Relaxed crystal structures

LuIr2In (Fm-3m), relaxed in r2SCAN:
{"group": "Fm-3m", "cell": {"a": 6.542}, "sites": [["Lu", "4a", 0, 0, 0], ["In", "4b", 0.5, 0.5, 0.5], ["Ir", "8c", 0.25, 0.25, 0.25]]}

Lu2IrIn (Fm-3m), relaxed in r2SCAN:
{"group": "Fm-3m", "cell": {"a": 6.978}, "sites": [["Ir", "4a", 0, 0, 0], ["In", "4b", 0.5, 0.5, 0.5], ["Lu", "8c", 0.25, 0.25, 0.25]]}

LuOs2In (Fm-3m), relaxed in r2SCAN:
{"group": "Fm-3m", "cell": {"a": 6.543}, "sites": [["Lu", "4a", 0, 0, 0], ["In", "4b", 0.5, 0.5, 0.5], ["Os", "8c", 0.25, 0.25, 0.25]]}

LuRh2In (Fm-3m), relaxed in r2SCAN:
{"group": "Fm-3m", "cell": {"a": 6.518}, "sites": [["Lu", "4a", 0, 0, 0], ["In", "4b", 0.5, 0.5, 0.5], ["Rh", "8c", 0.25, 0.25, 0.25]]}

LuIrPtIn (F-43m), relaxed in r2SCAN:
{"group": "F-43m", "cell": {"a": 6.612}, "sites": [["Lu", "4a", 0, 0, 0], ["In", "4b", 0.5, 0.5, 0.5], ["Ir", "4c", 0.25, 0.25, 0.25], ["Pt", "4d", 0.75, 0.75, 0.75]]}
